Relaxed structures from a DFT study of cyclo[C(C)CHCHCHCH] adsorbed on Mo(110)

They can include metastable forms and reference structures, such as a clean host or a free molecule. Learned potentials proposed many of the starting structures, and made any amorphous part.

A slab (C6H4Mo64), relaxed in rev-vdW-DF2 with the first 32 atoms held:
74
Lattice="10.9074 0 0 -3.6358 10.2836 0 0 0 22.5" pbc="T T F"
Mo 0 0 6
Mo 2.727 0 6
Mo 5.454 0 6
Mo 8.181 0 6
Mo -0.909 2.571 6
Mo 1.818 2.571 6
Mo 4.545 2.571 6
Mo 7.272 2.571 6
Mo -1.818 5.142 6
Mo 0.909 5.142 6
Mo 3.636 5.142 6
Mo 6.363 5.142 6
Mo -2.727 7.713 6
Mo 0 7.713 6
Mo 2.727 7.713 6
Mo 5.454 7.713 6
Mo 0.909 1.285 8.226
Mo 3.636 1.285 8.226
Mo 6.363 1.285 8.226
Mo 9.089 1.285 8.226
Mo 0 3.856 8.226
Mo 2.727 3.856 8.226
Mo 5.454 3.856 8.226
Mo 8.181 3.856 8.226
Mo -0.909 6.427 8.226
Mo 1.818 6.427 8.226
Mo 4.545 6.427 8.226
Mo 7.272 6.427 8.226
Mo -1.818 8.998 8.226
Mo 0.909 8.998 8.226
Mo 3.636 8.998 8.226
Mo 6.363 8.998 8.226
Mo 4.552 2.612 10.429
Mo 7.287 2.571 10.446
Mo 8.159 7.668 10.415
Mo 7.274 10.246 10.439
Mo -0.913 10.275 10.445
Mo 5.436 0.013 10.472
Mo 8.178 0.001 10.46
Mo -0.887 2.553 10.471
Mo 1.838 2.57 10.46
Mo -1.802 5.126 10.462
Mo 0.922 5.129 10.49
Mo 6.367 5.138 10.465
Mo 3.633 5.168 10.457
Mo -0.015 7.718 10.485
Mo 2.699 7.729 10.487
Mo 5.438 7.71 10.47
Mo 0.95 1.234 12.618
Mo 6.418 1.294 12.596
Mo 9.089 1.284 12.586
Mo 3.768 1.4 12.626
Mo 8.211 3.847 12.608
Mo 5.489 3.896 12.557
Mo -0.893 6.415 12.61
Mo 4.539 6.441 12.603
Mo 7.28 6.429 12.591
Mo 1.809 6.472 12.611
Mo 3.599 9.017 12.608
Mo 6.351 8.982 12.589
Mo -0.01 3.877 12.655
Mo -1.888 8.915 12.654
Mo 0.826 9.1 12.707
Mo 2.709 3.874 12.751
C 2.66 0.028 13.889
C 2.386 1.248 14.604
C 1.03 1.825 14.775
C 3.348 2.377 14.76
C 1.206 3.275 14.867
C 2.601 3.591 15.009
H 4.371 2.235 15.116
H 0.427 3.952 15.241
H 0.234 1.289 15.295
H 2.992 4.471 15.517

A slab (C6H4Mo64), relaxed in rev-vdW-DF2 with the first 32 atoms held:
74
Lattice="10.9074 0 0 -3.6358 10.2836 0 0 0 22.5" pbc="T T F"
Mo 0 0 6
Mo 2.727 0 6
Mo 5.454 0 6
Mo 8.181 0 6
Mo -0.909 2.571 6
Mo 1.818 2.571 6
Mo 4.545 2.571 6
Mo 7.272 2.571 6
Mo -1.818 5.142 6
Mo 0.909 5.142 6
Mo 3.636 5.142 6
Mo 6.363 5.142 6
Mo -2.727 7.713 6
Mo 0 7.713 6
Mo 2.727 7.713 6
Mo 5.454 7.713 6
Mo 0.909 1.285 8.226
Mo 3.636 1.285 8.226
Mo 6.363 1.285 8.226
Mo 9.089 1.285 8.226
Mo 0 3.856 8.226
Mo 2.727 3.856 8.226
Mo 5.454 3.856 8.226
Mo 8.181 3.856 8.226
Mo -0.909 6.427 8.226
Mo 1.818 6.427 8.226
Mo 4.545 6.427 8.226
Mo 7.272 6.427 8.226
Mo -1.818 8.998 8.226
Mo 0.909 8.998 8.226
Mo 3.636 8.998 8.226
Mo 6.363 8.998 8.226
Mo 2.723 -0.001 10.446
Mo 9.967 2.537 10.423
Mo 6.361 5.142 10.448
Mo 0.93 5.187 10.436
Mo 2.743 7.732 10.445
Mo 4.532 10.256 10.441
Mo 5.45 0.008 10.472
Mo 1.827 2.567 10.456
Mo 4.532 2.582 10.468
Mo 7.27 2.557 10.486
Mo -1.812 5.137 10.472
Mo 3.634 5.15 10.475
Mo -2.705 7.696 10.481
Mo 0.016 7.73 10.451
Mo 5.462 7.711 10.467
Mo 7.261 10.279 10.495
Mo 0.02 3.784 12.47
Mo 0.985 1.201 12.607
Mo 3.604 1.296 12.605
Mo 6.381 1.279 12.593
Mo 5.402 3.877 12.618
Mo 8.083 3.881 12.637
Mo 4.576 6.414 12.597
Mo 7.262 6.402 12.606
Mo -1.801 8.961 12.615
Mo 0.895 9.018 12.579
Mo 3.659 9.007 12.595
Mo 6.348 9.049 12.627
Mo 9.125 1.345 12.749
Mo 2.731 3.876 12.715
Mo 1.779 6.376 12.664
Mo -0.876 6.433 12.759
C 9.593 2.98 13.973
C 1.048 3.748 14.596
C -0.42 3.922 14.61
C 1.704 5.074 14.677
C 0.594 6.084 14.749
C -0.684 5.378 14.773
H 1.499 2.841 15.014
H 2.556 5.228 15.346
H 0.742 6.99 15.34
H -1.54 5.738 15.352

A slab (C6H4Mo64), relaxed in rev-vdW-DF2 with the first 32 atoms held:
74
Lattice="10.9074 0 0 -3.6358 10.2836 0 0 0 22.5" pbc="T T F"
Mo 0 0 6
Mo 2.727 0 6
Mo 5.454 0 6
Mo 8.181 0 6
Mo -0.909 2.571 6
Mo 1.818 2.571 6
Mo 4.545 2.571 6
Mo 7.272 2.571 6
Mo -1.818 5.142 6
Mo 0.909 5.142 6
Mo 3.636 5.142 6
Mo 6.363 5.142 6
Mo -2.727 7.713 6
Mo 0 7.713 6
Mo 2.727 7.713 6
Mo 5.454 7.713 6
Mo 0.909 1.285 8.226
Mo 3.636 1.285 8.226
Mo 6.363 1.285 8.226
Mo 9.089 1.285 8.226
Mo 0 3.856 8.226
Mo 2.727 3.856 8.226
Mo 5.454 3.856 8.226
Mo 8.181 3.856 8.226
Mo -0.909 6.427 8.226
Mo 1.818 6.427 8.226
Mo 4.545 6.427 8.226
Mo 7.272 6.427 8.226
Mo -1.818 8.998 8.226
Mo 0.909 8.998 8.226
Mo 3.636 8.998 8.226
Mo 6.363 8.998 8.226
Mo -0.88 2.583 10.449
Mo 1.843 2.6 10.434
Mo 6.364 5.133 10.445
Mo 2.704 7.693 10.437
Mo 5.422 7.687 10.425
Mo 0.001 0.008 10.47
Mo 2.72 0.01 10.476
Mo 4.568 2.556 10.48
Mo 7.277 2.562 10.46
Mo 0.905 5.147 10.469
Mo 3.641 5.135 10.469
Mo 9.085 5.149 10.458
Mo -0.017 7.729 10.478
Mo 8.165 7.727 10.469
Mo 1.821 10.276 10.479
Mo 4.539 10.258 10.462
Mo 0.961 1.319 12.645
Mo 3.648 1.266 12.606
Mo 9.058 1.391 12.633
Mo 5.468 3.841 12.6
Mo 0.029 3.874 12.586
Mo 2.713 3.862 12.599
Mo 8.181 3.906 12.579
Mo 1.816 6.445 12.595
Mo 4.54 6.406 12.568
Mo 7.256 6.411 12.587
Mo -0.926 6.452 12.607
Mo 6.32 8.906 12.642
Mo 0.872 9.018 12.608
Mo 6.396 1.264 12.733
Mo -1.862 8.995 12.736
Mo 3.64 9.015 12.654
C -3.331 10.031 13.957
C 6.263 10.248 14.537
C 5.116 9.237 14.587
C 3.862 10.026 14.748
C 7.887 1.159 14.838
C 9.321 1.269 14.849
H 5.235 8.317 15.168
H 7.246 1.916 15.298
H 9.893 2.098 15.262
H 3.069 9.651 15.401

A slab (C6H4Mo64), relaxed in rev-vdW-DF2 with the first 32 atoms held:
74
Lattice="10.9074 0 0 -3.6358 10.2836 0 0 0 22.5" pbc="T T F"
Mo 0 0 6
Mo 2.727 0 6
Mo 5.454 0 6
Mo 8.181 0 6
Mo -0.909 2.571 6
Mo 1.818 2.571 6
Mo 4.545 2.571 6
Mo 7.272 2.571 6
Mo -1.818 5.142 6
Mo 0.909 5.142 6
Mo 3.636 5.142 6
Mo 6.363 5.142 6
Mo -2.727 7.713 6
Mo 0 7.713 6
Mo 2.727 7.713 6
Mo 5.454 7.713 6
Mo 0.909 1.285 8.226
Mo 3.636 1.285 8.226
Mo 6.363 1.285 8.226
Mo 9.089 1.285 8.226
Mo 0 3.856 8.226
Mo 2.727 3.856 8.226
Mo 5.454 3.856 8.226
Mo 8.181 3.856 8.226
Mo -0.909 6.427 8.226
Mo 1.818 6.427 8.226
Mo 4.545 6.427 8.226
Mo 7.272 6.427 8.226
Mo -1.818 8.998 8.226
Mo 0.909 8.998 8.226
Mo 3.636 8.998 8.226
Mo 6.363 8.998 8.226
Mo 7.278 2.586 10.441
Mo 6.383 5.173 10.433
Mo -0.001 7.67 10.42
Mo -0.913 10.24 10.433
Mo 5.445 0.002 10.477
Mo 8.156 0.013 10.488
Mo 10.898 0.006 10.468
Mo -0.905 2.572 10.452
Mo 1.818 2.567 10.464
Mo 4.554 2.597 10.471
Mo -1.807 5.135 10.462
Mo 0.937 5.12 10.481
Mo 3.649 5.149 10.462
Mo 2.71 7.716 10.476
Mo 5.434 7.731 10.478
Mo 8.171 7.711 10.469
Mo 3.561 1.275 12.543
Mo 0.871 1.3 12.602
Mo 9.076 1.304 12.617
Mo 0.007 3.838 12.616
Mo 5.456 3.835 12.612
Mo 8.209 3.856 12.584
Mo -0.887 6.434 12.593
Mo 1.828 6.423 12.617
Mo 7.268 6.422 12.574
Mo 4.519 6.474 12.603
Mo -1.811 8.956 12.565
Mo 6.345 9.017 12.617
Mo 6.402 1.359 12.717
Mo 0.896 8.987 12.684
Mo 3.665 8.995 12.655
Mo 2.744 3.895 12.82
C 4.966 0.229 13.959
C 4.541 1.432 14.607
C 5.404 2.67 14.622
C 3.155 1.847 14.809
C 4.454 3.808 14.774
C 3.104 3.295 14.971
H 2.38 1.173 15.179
H 6.309 2.679 15.242
H 4.764 4.728 15.271
H 2.387 3.793 15.626

A slab (C6H4Mo64), relaxed in rev-vdW-DF2 with the first 32 atoms held:
74
Lattice="10.9074 0 0 -3.6358 10.2836 0 0 0 22.5" pbc="T T F"
Mo 0 0 6
Mo 2.727 0 6
Mo 5.454 0 6
Mo 8.181 0 6
Mo -0.909 2.571 6
Mo 1.818 2.571 6
Mo 4.545 2.571 6
Mo 7.272 2.571 6
Mo -1.818 5.142 6
Mo 0.909 5.142 6
Mo 3.636 5.142 6
Mo 6.363 5.142 6
Mo -2.727 7.713 6
Mo 0 7.713 6
Mo 2.727 7.713 6
Mo 5.454 7.713 6
Mo 0.909 1.285 8.226
Mo 3.636 1.285 8.226
Mo 6.363 1.285 8.226
Mo 9.089 1.285 8.226
Mo 0 3.856 8.226
Mo 2.727 3.856 8.226
Mo 5.454 3.856 8.226
Mo 8.181 3.856 8.226
Mo -0.909 6.427 8.226
Mo 1.818 6.427 8.226
Mo 4.545 6.427 8.226
Mo 7.272 6.427 8.226
Mo -1.818 8.998 8.226
Mo 0.909 8.998 8.226
Mo 3.636 8.998 8.226
Mo 6.363 8.998 8.226
Mo 8.203 0.045 10.415
Mo 0.902 5.101 10.429
Mo 9.074 5.142 10.447
Mo 2.731 7.722 10.444
Mo 5.451 7.751 10.439
Mo 0.016 0.003 10.47
Mo 1.821 2.546 10.457
Mo 4.532 2.584 10.49
Mo 7.256 2.587 10.461
Mo 9.995 2.575 10.465
Mo 3.615 5.143 10.46
Mo 6.341 5.16 10.471
Mo -2.724 7.712 10.46
Mo 0.018 7.699 10.472
Mo -0.881 10.268 10.487
Mo 1.833 10.279 10.485
Mo 3.644 1.242 12.611
Mo 0.915 1.273 12.603
Mo 6.347 1.299 12.611
Mo 9.082 1.284 12.591
Mo -0.035 3.817 12.557
Mo 8.151 3.866 12.608
Mo 1.686 6.312 12.626
Mo -0.965 6.419 12.596
Mo 7.272 6.43 12.587
Mo 4.504 6.48 12.619
Mo -1.78 8.98 12.608
Mo 6.375 9.015 12.589
Mo 5.465 3.836 12.654
Mo 0.994 8.896 12.707
Mo 3.707 9.083 12.653
Mo 2.746 3.84 12.752
C 2.786 7.691 13.888
C 3.066 6.471 14.603
C 2.107 5.337 14.759
C 4.424 5.901 14.776
C 4.255 4.45 14.867
C 2.861 4.127 15.008
H 1.085 5.473 15.119
H 5.039 3.777 15.238
H 5.217 6.442 15.295
H 2.476 3.246 15.518
